Computed properties of La4In4SeS (C2/m)

This crystal was built from La2Al2Se (R-3m; itself a constructed crystal) by replacing 50% of the Se by S in an ordered pattern, then replacing Al by In.

The DFT code relaxed the cell in r2SCAN, with the DFT code's soft PAW datasets, plane waves to 500 eV, Gaussian smearing of 0.1 eV. A copy was also relaxed with PBEsol and the hybrid HISS+SOC.

Computing times, on virtual CPUs of a shared AMD EPYC server
Method | k-points | One run
r2SCAN | 7×4×7 | 2.3 min on 1 CPU
PBEsol | 7×4×7 | 79 s on 1 CPU
r2SCAN+rVV10 | 7×4×7 | 68 s on 1 CPU
HSE06 | 7×4×7 | 67 s on 8 CPUs
HISS+SOC | 7×4×7 | 6 min on 16 CPUs
One run is the wall time to compute the 10-atom cell from scratch, at fixed geometry with those k-points, plus any analysis of its bands, orbitals and charges, which differs between methods.

The formation energy's elemental references include the S8 molecule. HISS+SOC tends to make a metal's bands too wide and its moments too large, so a GGA is often nearer to measurement. HISS is a doubly range-separated hybrid on PBE, with exact exchange only at middle range. The density of states is a broadened average over interpolated bands, and can be 20% or more from the value at the Fermi level itself.

The crystal is monoclinic (C2/m). Its primitive cell in JSON:
{"lattice_angstrom": [[-4.5951, 0.0, 0.0], [0.0, -7.9608, 0.0023], [2.2976, 1.3242, 7.8814]], "species": ["In", "In", "In", "In", "S", "Se", "La", "La", "La", "La"], "fractional": [[0.2727, 0.0931, 0.5453], [0.7768, 0.59, 0.5537], [0.7273, 0.9069, 0.4547], [0.2232, 0.41, 0.4463], [0.0, 0.0, 0.0], [0.5, 0.5, 0.0], [0.102, 0.707, 0.2039], [0.6016, 0.1947, 0.2032], [0.898, 0.293, 0.7961], [0.3984, 0.8053, 0.7968]]}

At 0 K, r2SCAN finds no imaginary vibration at the zone centre.

Method | Formation energy (eV/atom) | Volume per atom (Å³) | Bulk modulus (GPa) | Density of states at E_F (states/eV per atom)
r2SCAN | −1.310 | 28.83 | n/a | 0.28
PBEsol | −1.125 | 27.43 | 64 | 0.31
HISS+SOC | n/a | 28.50 | n/a | 0.22

It has no band gap in r2SCAN. It has none in HSE06 or HISS+SOC either.